Relaxed crystal structures

CoZn13 (C2/m), relaxed in r2SCAN:
{"group": "C2/m", "cell": {"a": 10.587, "b": 7.459, "c": 4.985, "beta": 100.81}, "sites": [["Co", "2a", 0, 0, 0], ["Zn", "2c", 0, 0, 0.5], ["Zn", "4i", 0.2219, 0, 0.8695], ["Zn", "4i", 0.3867, 0, 0.5662], ["Zn", "8j", 0.0765, 0.2928, 0.8162], ["Zn", "8j", 0.1766, 0.1798, 0.2995]]}

AgZn4 (Immm), relaxed in r2SCAN:
{"group": "Immm", "cell": {"a": 2.922, "b": 3.766, "c": 13.466}, "sites": [["Ag", "2a", 0, 0, 0], ["Zn", "4i", 0, 0, 0.2018], ["Zn", "4i", 0, 0, 0.3961]]}

AgZn4 (P21/m), relaxed in r2SCAN:
{"group": "P2_1/m", "cell": {"a": 4.825, "b": 4.352, "c": 7.406, "beta": 109.69}, "sites": [["Ag", "2e", 0.7385, 0.25, 0.8018], ["Zn", "2e", 0.3363, 0.25, -0.0026], ["Zn", "2e", 0.9228, 0.25, 0.2036], ["Zn", "2e", 0.5368, 0.25, 0.4016], ["Zn", "2e", 0.1335, 0.25, 0.5972]]}
